Relaxed structures from a DFT study of an ordered monolayer of the phosphonic acid C6H7O3P (R-PO(OH)2 → RPO3H* + ½ H2, R = phenyl) on bare Cu(100)

They can include metastable forms, forms that only their symmetry keeps from distorting, and reference structures, such as a clean host or a free molecule. Many lattices were held, and may come from another functional. Learned potentials proposed many of the starting structures, and made any amorphous part.

A slab (12 C, 24 Cu, 12 H, 6 O and 2 P atoms), relaxed in rev-vdW-DF2 with the first 12 atoms held:
56
Lattice="5.035 0 0 0 7.5525 0 0 0 30" pbc="T T F"
Cu 1.259 1.259 1
Cu 3.776 1.259 1
Cu 1.259 3.776 1
Cu 3.776 3.776 1
Cu 1.259 6.294 1
Cu 3.776 6.294 1
Cu 0 0 2.78
Cu 2.518 0 2.78
Cu 0 2.518 2.78
Cu 2.518 2.518 2.78
Cu 0 5.035 2.78
Cu 2.518 5.035 2.78
Cu 1.248 1.254 4.609
Cu 3.771 1.254 4.603
Cu 1.275 3.782 4.645
Cu 3.761 3.79 4.642
Cu 1.267 6.29 4.636
Cu 3.782 6.288 4.637
Cu 5.033 2.522 6.365
Cu 2.495 2.557 6.437
Cu 0.019 4.993 6.444
Cu 0.016 7.495 6.416
Cu 2.503 7.544 6.406
Cu 2.548 5.075 6.517
O 2.61 1.153 8.053
O 4.776 2.438 8.342
O 4.824 7.501 8.48
O 2.499 5.763 8.566
O 0.032 5.091 8.723
H 4.777 6.111 8.711
P 3.968 1.199 8.791
H 0.982 2.854 8.876
O 1.818 3.403 9.22
P 1.493 4.925 9.312
H 1.868 0.257 10.56
C 3.733 1.337 10.567
H 0.516 2.477 10.895
H 4.516 6.324 10.982
C 1.344 5.217 11.087
C 2.621 0.75 11.179
C 4.68 2.01 11.353
H 3.117 4.055 11.526
C 0.237 5.881 11.633
C 2.276 4.612 11.943
C 2.471 0.82 12.565
C 4.518 2.089 12.737
H 1.603 0.358 13.033
C 0.079 5.954 13.018
C 3.416 1.488 13.344
H 0.225 2.628 13.33
C 2.113 4.691 13.326
H 4.245 6.471 13.426
C 1.014 5.361 13.867
H 2.846 4.213 13.979
H 3.287 1.542 14.43
H 0.883 5.417 14.951

A slab (12 C, 24 Cu, 12 H, 6 O and 2 P atoms), relaxed in rev-vdW-DF2 with the first 12 atoms held:
56
Lattice="5.035 0 0 0 7.5525 0 0 0 30" pbc="T T F"
Cu 1.259 1.259 1
Cu 3.776 1.259 1
Cu 1.259 3.776 1
Cu 3.776 3.776 1
Cu 1.259 6.294 1
Cu 3.776 6.294 1
Cu 0 0 2.78
Cu 2.518 0 2.78
Cu 0 2.518 2.78
Cu 2.518 2.518 2.78
Cu 0 5.035 2.78
Cu 2.518 5.035 2.78
Cu 3.763 1.277 4.634
Cu 1.244 3.758 4.636
Cu 1.284 6.291 4.603
Cu 3.801 6.296 4.604
Cu 1.242 1.28 4.653
Cu 3.757 3.756 4.654
Cu 2.542 0.136 6.411
Cu 0.022 4.901 6.412
Cu 2.566 5.176 6.397
Cu 0.051 7.413 6.395
Cu 4.936 2.395 6.539
Cu 2.418 2.641 6.542
O 2.594 5.46 8.404
O 0.076 7.126 8.402
O 4.584 2.056 8.472
O 2.068 2.979 8.476
O 2.732 0.336 8.79
O 0.214 4.699 8.792
H 0.061 5.737 8.754
H 2.579 6.851 8.754
P 4.26 0.702 9.038
P 1.743 4.333 9.041
H 1.344 1.765 10.643
H 3.86 3.266 10.642
C 4.533 0.66 10.811
C 2.015 4.372 10.815
C 0.642 1.284 11.329
C 3.159 3.745 11.329
H 0.236 5.514 11.29
H 2.754 7.07 11.283
C 3.646 0.007 11.676
C 1.128 5.022 11.682
C 0.871 1.284 12.704
C 3.388 3.741 12.704
C 3.886 0.003 13.052
H 1.755 1.784 13.099
H 4.272 3.238 13.097
C 1.368 5.02 13.057
C 5.01 0.648 13.567
C 2.493 4.373 13.57
H 0.663 5.519 13.724
H 3.18 7.055 13.717
H 0.156 0.658 14.646
H 2.674 4.359 14.649

A slab (12 C, 24 Cu, 12 H, 6 O and 2 P atoms), relaxed in rev-vdW-DF2 with the first 12 atoms held:
56
Lattice="5.035 0 0 0 7.5525 0 0 0 30" pbc="T T F"
Cu 1.259 1.259 1
Cu 3.776 1.259 1
Cu 1.259 3.776 1
Cu 3.776 3.776 1
Cu 1.259 6.294 1
Cu 3.776 6.294 1
Cu 0 0 2.78
Cu 2.518 0 2.78
Cu 0 2.518 2.78
Cu 2.518 2.518 2.78
Cu 0 5.035 2.78
Cu 2.518 5.035 2.78
Cu 1.264 1.262 4.646
Cu 3.762 1.261 4.638
Cu 1.266 3.776 4.604
Cu 3.786 3.775 4.606
Cu 1.242 6.293 4.639
Cu 3.779 6.292 4.645
Cu 0.025 2.682 6.407
Cu 2.535 4.875 6.396
Cu 5.018 0.148 6.457
Cu 2.519 2.382 6.486
Cu 5.028 5.174 6.489
Cu 2.501 7.406 6.46
O 2.442 4.5 8.341
O 4.964 3.036 8.36
O 4.886 0.518 8.474
O 2.367 7.019 8.48
H 2.422 0.871 8.835
O 0.238 5.683 8.847
H 4.938 6.669 8.825
O 2.761 1.855 8.863
P 4.346 1.84 9.044
P 1.823 5.692 9.034
H 1.451 2.998 10.616
H 3.956 4.505 10.579
C 4.658 1.87 10.813
C 2.134 5.637 10.802
H 2.892 0.717 11.32
C 0.763 2.514 11.311
C 3.273 4.98 11.285
H 0.374 6.788 11.334
C 3.785 1.221 11.697
C 1.266 6.275 11.7
C 1.012 2.519 12.684
C 3.526 4.948 12.657
H 4.409 4.426 13.025
C 4.041 1.229 13.069
H 1.897 3.029 13.064
C 1.526 6.24 13.07
C 2.654 5.574 13.549
C 0.136 1.881 13.563
H 3.345 0.731 13.746
H 0.835 6.729 13.759
H 0.334 1.896 14.639
H 2.855 5.538 14.624

A slab (12 C, 28 Cu, 12 H, 6 O and 2 P atoms), relaxed in rev-vdW-DF2 with the first 14 atoms held:
60
Lattice="-7.5525 2.5175 0 -2.5175 -5.035 0 0 0 30" pbc="T T F"
Cu -3.776 -3.776 1
Cu -8.811 -1.259 1
Cu -6.294 -1.259 1
Cu -3.776 -1.259 1
Cu -1.259 -1.259 1
Cu -6.294 1.259 1
Cu -3.776 1.259 1
Cu -7.553 -2.517 2.78
Cu -5.035 -2.518 2.78
Cu -2.518 -2.518 2.78
Cu -7.553 0 2.78
Cu -5.035 0 2.78
Cu -2.518 0 2.78
Cu 0 0 2.78
Cu -6.283 -3.77 4.637
Cu -6.31 -1.274 4.633
Cu -3.762 -1.271 4.621
Cu -6.312 1.269 4.635
Cu -3.786 -3.784 4.661
Cu -8.8 -1.251 4.659
Cu -1.252 -1.245 4.659
Cu -5.04 -0.015 6.333
Cu -2.459 -2.491 6.404
Cu -2.575 -5.006 6.458
Cu -7.569 -2.545 6.454
Cu -5.036 -2.515 6.455
Cu -7.51 -0.029 6.512
Cu -2.576 0.013 6.526
O -4.937 -2.314 8.429
O -2.483 -4.927 8.534
O -3.463 -0.161 8.545
O -6.956 0.095 8.473
O -2.378 -2.396 8.607
H -2.413 -3.423 8.731
O -7.649 -3.131 8.663
H -4.445 1.152 8.735
P -3.727 -1.603 9.006
P -6.646 1.466 9.04
H -5.516 -3.056 10.746
C -3.818 -1.722 10.797
C -6.71 1.446 10.833
H -9.201 -1.424 11.019
H -6.765 -0.706 10.95
H -2.112 -0.429 11.142
C -4.794 -2.54 11.386
C -9.221 -2.38 11.549
C -6.746 0.226 11.52
C -2.881 -1.057 11.602
C -4.839 -2.682 12.773
C -9.244 -2.399 12.943
C -6.759 0.215 12.915
C -2.929 -1.206 12.989
H -5.607 -3.314 13.226
H -6.776 -0.739 13.446
H -9.251 -1.455 13.492
C -3.908 -2.014 13.574
H -2.191 -0.692 13.611
C -6.747 1.416 13.626
H -3.945 -2.125 14.661
H -6.76 1.404 14.719

A slab (12 C, 28 Cu, 12 H, 6 O and 2 P atoms), relaxed in rev-vdW-DF2 with the first 14 atoms held:
60
Lattice="-7.5525 2.5175 0 -2.5175 -5.035 0 0 0 30" pbc="T T F"
Cu -3.776 -3.776 1
Cu -8.811 -1.259 1
Cu -6.294 -1.259 1
Cu -3.776 -1.259 1
Cu -1.259 -1.259 1
Cu -6.294 1.259 1
Cu -3.776 1.259 1
Cu -7.553 -2.517 2.78
Cu -5.035 -2.518 2.78
Cu -2.518 -2.518 2.78
Cu -7.553 0 2.78
Cu -5.035 0 2.78
Cu -2.518 0 2.78
Cu 0 0 2.78
Cu -8.83 -1.274 4.632
Cu -6.277 -1.271 4.62
Cu -1.278 -1.25 4.634
Cu -6.281 1.265 4.635
Cu -3.766 -3.768 4.662
Cu -3.768 -1.247 4.662
Cu -3.784 1.249 4.663
Cu -7.554 -0.015 6.327
Cu -7.558 -2.514 6.449
Cu -4.978 -2.49 6.409
Cu -2.47 -2.552 6.518
Cu -5.094 0.015 6.529
Cu -2.576 0.025 6.458
Cu -0.019 -0.034 6.455
O -7.465 -2.305 8.418
O -1.945 -2.425 8.48
O -2.482 0.109 8.531
O -4.906 -2.399 8.611
O -5.979 -0.161 8.558
H -4.938 -3.428 8.733
H -6.973 1.126 8.743
O -7.657 1.884 8.676
P -6.254 -1.605 9.009
P -1.623 -1.056 9.045
H -8.073 -3.06 10.707
C -6.371 -1.734 10.798
C -1.71 -1.071 10.838
H -4.203 -3.94 11.017
H -1.767 -3.223 10.962
H -4.667 -0.45 11.184
C -7.364 -2.549 11.364
C -1.757 -2.289 11.528
C -1.714 0.14 11.549
C -5.449 -1.075 11.625
C -7.442 -2.691 12.749
C -1.79 -2.294 12.924
C -1.758 0.127 12.943
C -5.53 -1.224 13.011
H -5.706 1.715 13.183
H -4.291 -3.962 13.489
H -1.816 -3.246 13.458
C -6.527 -2.028 13.572
C -1.789 -1.09 13.63
H -4.806 -0.714 13.65
H -6.591 -2.137 14.658
H -1.818 -1.099 14.723

A slab (12 C, 28 Cu, 12 H, 6 O and 2 P atoms), relaxed in rev-vdW-DF2 with the first 14 atoms held:
60
Lattice="-7.5525 2.5175 0 -2.5175 -5.035 0 0 0 30" pbc="T T F"
Cu -3.776 -3.776 1
Cu -8.811 -1.259 1
Cu -6.294 -1.259 1
Cu -3.776 -1.259 1
Cu -1.259 -1.259 1
Cu -6.294 1.259 1
Cu -3.776 1.259 1
Cu -7.553 -2.517 2.78
Cu -5.035 -2.518 2.78
Cu -2.518 -2.518 2.78
Cu -7.553 0 2.78
Cu -5.035 0 2.78
Cu -2.518 0 2.78
Cu 0 0 2.78
Cu -6.293 -3.769 4.62
Cu -3.764 -3.757 4.635
Cu -6.295 -1.256 4.645
Cu -6.308 1.243 4.622
Cu -8.808 -1.256 4.65
Cu -1.275 -1.282 4.655
Cu -3.765 -1.249 4.657
Cu -7.597 -2.537 6.442
Cu -5.042 -2.456 6.404
Cu -2.49 0.016 6.417
Cu -7.555 2.488 6.376
Cu -2.544 -2.543 6.544
Cu -7.53 -0.027 6.465
Cu -5.025 0.012 6.45
O -4.987 1.247 8.239
O -2.534 0.527 8.354
O -2.435 -2.523 8.541
O -7.492 -0.543 8.473
H -6.407 -1.433 8.794
O -5.634 -2.141 8.855
P -6.157 -3.636 8.96
H -1.392 -0.154 8.999
P -8.632 0.201 9.208
O -0.639 -0.798 9.272
H -8.753 -2.445 10.483
H -5.519 -0.232 10.512
C -3.747 0.994 10.703
C -8.691 -0.324 10.928
H -4.49 -2.891 11.188
C -4.752 0.147 11.19
C -8.734 -1.685 11.269
C -5.279 -3.544 11.572
H -1.141 -0.814 11.673
C -1.171 -1.871 11.94
C -4.777 -0.195 12.544
C -8.785 -2.06 12.612
C -5.314 -3.885 12.925
H -5.57 -0.847 12.92
H -6.291 1.917 12.874
C -1.23 -2.253 13.28
C -3.803 0.31 13.41
H -4.545 -3.495 13.597
C -8.806 -1.09 13.618
H -1.252 -1.487 14.059
H -3.829 0.046 14.471
H -8.839 -1.394 14.668

A slab (12 C, 32 Cu, 12 H, 6 O and 2 P atoms), relaxed in rev-vdW-DF2 with the first 16 atoms held:
64
Lattice="-5.035 5.035 0 -5.035 -5.035 0 0 0 30" pbc="T T F"
Cu -3.776 -3.776 1
Cu -6.294 -1.259 1
Cu -3.776 -1.259 1
Cu -1.259 -1.259 1
Cu -6.294 1.259 1
Cu -3.776 1.259 1
Cu -1.259 1.259 1
Cu -3.776 3.776 1
Cu -5.035 -2.518 2.78
Cu -2.518 -2.518 2.78
Cu -7.553 0 2.78
Cu -5.035 0 2.78
Cu -2.518 0 2.78
Cu 0 0 2.78
Cu -5.035 2.518 2.78
Cu -2.518 2.518 2.78
Cu -6.283 -3.785 4.614
Cu -3.783 -3.769 4.637
Cu -6.287 -1.254 4.62
Cu -3.798 -1.259 4.64
Cu -6.302 1.269 4.613
Cu -3.771 1.265 4.62
Cu -6.286 3.769 4.637
Cu -3.776 3.754 4.64
Cu -5.044 -2.504 6.443
Cu -2.565 -2.482 6.445
Cu -7.54 -0.009 6.374
Cu -2.526 0.013 6.373
Cu -5.021 2.509 6.443
Cu -5 4.988 6.446
Cu -7.558 -2.51 6.455
Cu -5.028 -0.006 6.455
O -6.269 -2.743 8.186
O -5.262 1.285 8.184
O -2.408 -2.38 8.577
O -9.935 0.111 8.579
O -7.403 0.132 8.827
O -2.387 0.15 8.829
H -2.316 -0.881 8.862
H -8.435 0.204 8.862
P -1.047 1.002 8.993
P -6.552 1.473 8.99
H -6.395 -1.514 10.377
H -4.033 1.161 10.371
C -5.898 -3.588 10.723
C -6.105 1.658 10.72
C -6.104 -2.259 11.123
C -4.776 1.451 11.118
H -3.075 -2.827 11.354
H -5.348 4.477 11.354
C -0.489 0.476 11.666
C -7.076 2.032 11.665
C -5.936 -1.904 12.463
C -4.419 1.618 12.458
H -6.092 -0.866 12.771
H -3.382 1.461 12.765
C -5.365 -4.198 13.004
C -6.712 2.19 13.002
C -5.569 -2.872 13.402
C -5.386 1.984 13.398
H -5.073 -4.955 13.736
H -7.468 2.482 13.735
H -5.105 2.112 14.447
H -5.44 -2.592 14.451

A slab (12 C, 32 Cu, 12 H, 6 O and 2 P atoms), relaxed in rev-vdW-DF2 with the first 16 atoms held:
64
Lattice="5.035 0 0 0 10.07 0 0 0 30" pbc="T T F"
Cu 1.259 1.259 1
Cu 3.776 1.259 1
Cu 1.259 3.776 1
Cu 3.776 3.776 1
Cu 1.259 6.294 1
Cu 3.776 6.294 1
Cu 1.259 8.811 1
Cu 3.776 8.811 1
Cu 0 0 2.78
Cu 2.518 0 2.78
Cu 0 2.518 2.78
Cu 2.518 2.518 2.78
Cu 0 5.035 2.78
Cu 2.518 5.035 2.78
Cu 0 7.553 2.78
Cu 2.518 7.553 2.78
Cu 1.266 1.268 4.623
Cu 3.77 3.77 4.615
Cu 1.247 6.283 4.65
Cu 3.79 6.305 4.619
Cu 1.259 8.808 4.616
Cu 3.76 1.246 4.654
Cu 1.259 3.782 4.65
Cu 3.785 8.82 4.653
Cu 0.041 0.019 6.425
Cu 4.985 2.491 6.382
Cu 0.059 5.031 6.445
Cu 2.551 5.06 6.415
Cu 2.488 7.531 6.374
Cu 2.454 2.521 6.475
Cu 4.994 7.556 6.479
Cu 2.58 10.067 6.458
O 3.992 4.966 8.181
O 1.494 9.975 8.206
O 2.437 2.934 8.576
O 5.007 7.937 8.579
O 4.893 2.626 8.785
O 2.431 7.633 8.816
H 0.839 2.897 8.852
H 3.414 7.899 8.866
P 3.703 3.69 8.978
P 1.243 8.686 8.998
H 4.897 0.728 10.391
H 4.897 5.858 10.482
C 3.627 4.12 10.719
C 1.159 9.096 10.744
C 0.377 0.124 11.144
H 2.312 2.474 11.235
C 4.331 5.24 11.187
H 2.45 7.481 11.392
C 2.868 3.341 11.606
C 1.843 8.335 11.703
C 0.279 0.449 12.496
C 4.282 5.571 12.543
H 4.702 1.301 12.804
H 4.831 6.444 12.906
C 2.814 3.685 12.958
C 1.747 8.673 13.054
C 3.524 4.795 13.426
C 0.965 9.76 13.451
H 2.21 3.086 13.644
H 2.291 8.083 13.798
H 3.481 5.06 14.485
H 0.889 10.019 14.51

A slab (12 C, 32 Cu, 12 H, 6 O and 2 P atoms), relaxed in rev-vdW-DF2 with the first 16 atoms held:
64
Lattice="-7.5525 5.035 0 -2.5175 -5.035 0 0 0 30" pbc="T T F"
Cu -3.776 -3.776 1
Cu -6.294 -1.259 1
Cu -3.776 -1.259 1
Cu -1.259 -1.259 1
Cu -8.811 1.259 1
Cu -6.294 1.259 1
Cu -3.776 1.259 1
Cu -6.294 3.776 1
Cu -5.035 -2.518 2.78
Cu -2.517 -2.518 2.78
Cu -7.552 0 2.78
Cu -5.035 0 2.78
Cu -2.518 0 2.78
Cu 0 0 2.78
Cu -7.552 2.518 2.78
Cu -5.035 2.518 2.78
Cu -3.764 -3.764 4.648
Cu -6.287 -1.256 4.604
Cu -3.78 -1.265 4.65
Cu -1.257 -1.251 4.612
Cu -3.784 1.245 4.614
Cu -8.824 1.251 4.61
Cu -6.279 1.272 4.641
Cu -6.304 3.77 4.638
Cu -5.066 -2.537 6.419
Cu -7.513 0.022 6.357
Cu -2.48 0.025 6.382
Cu -7.588 2.487 6.422
Cu -5.104 2.531 6.437
Cu -2.575 -2.515 6.451
Cu -10.008 -0.006 6.475
Cu -4.993 0.003 6.48
O -3.957 2.596 8.135
O -1.468 -2.424 8.197
O -4.96 -0.403 8.623
O -7.484 4.644 8.572
O -2.391 -0.063 8.742
H -3.374 -0.323 8.84
H -8.4 -0.445 8.873
O -7.423 -0.162 8.885
P -6.208 -1.197 9.002
P -1.213 -1.128 8.976
H -8.559 1.407 10.412
H -5.471 2.192 10.58
C -6.119 -1.744 10.711
C -1.177 -1.5 10.732
H -4.229 -0.773 11.132
C -8.594 2.205 11.156
C -4.634 2.486 11.222
H -1.352 0.577 11.346
C -5.032 -1.402 11.526
C -1.237 -0.461 11.675
C -8.504 1.917 12.519
C -4.582 2.046 12.543
C -4.976 -1.86 12.845
H -8.398 0.878 12.845
H -5.389 1.424 12.937
C -1.151 -0.758 13.035
C -6.011 -2.647 13.354
H -4.118 -1.598 13.469
C -8.554 2.951 13.458
H -1.198 0.051 13.768
H -3.453 2.034 14.388
H -8.48 2.725 14.524

A slab (32 Cu atoms), relaxed in rev-vdW-DF2 with the first 16 atoms held:
32
Lattice="-5.035 5.035 0 -5.035 -5.035 0 0 0 30" pbc="T T F"
Cu -3.776 -3.776 1
Cu -6.294 -1.259 1
Cu -3.776 -1.259 1
Cu -1.259 -1.259 1
Cu -6.294 1.259 1
Cu -3.776 1.259 1
Cu -1.259 1.259 1
Cu -3.776 3.776 1
Cu -5.035 -2.518 2.78
Cu -2.518 -2.518 2.78
Cu -7.553 0 2.78
Cu -5.035 0 2.78
Cu -2.518 0 2.78
Cu 0 0 2.78
Cu -5.035 2.518 2.78
Cu -2.518 2.518 2.78
Cu -3.776 -3.776 4.619
Cu -6.293 -1.258 4.62
Cu -3.775 -1.258 4.617
Cu -1.258 -1.259 4.62
Cu -6.294 1.259 4.622
Cu -3.777 1.259 4.619
Cu -1.258 1.259 4.623
Cu -3.777 3.778 4.618
Cu -5.037 -2.518 6.407
Cu -2.517 -2.516 6.404
Cu -7.551 0.002 6.409
Cu -5.033 -0.001 6.403
Cu -2.516 0.003 6.41
Cu -0.001 0.001 6.403
Cu -5.037 2.516 6.407
Cu -2.521 2.52 6.406
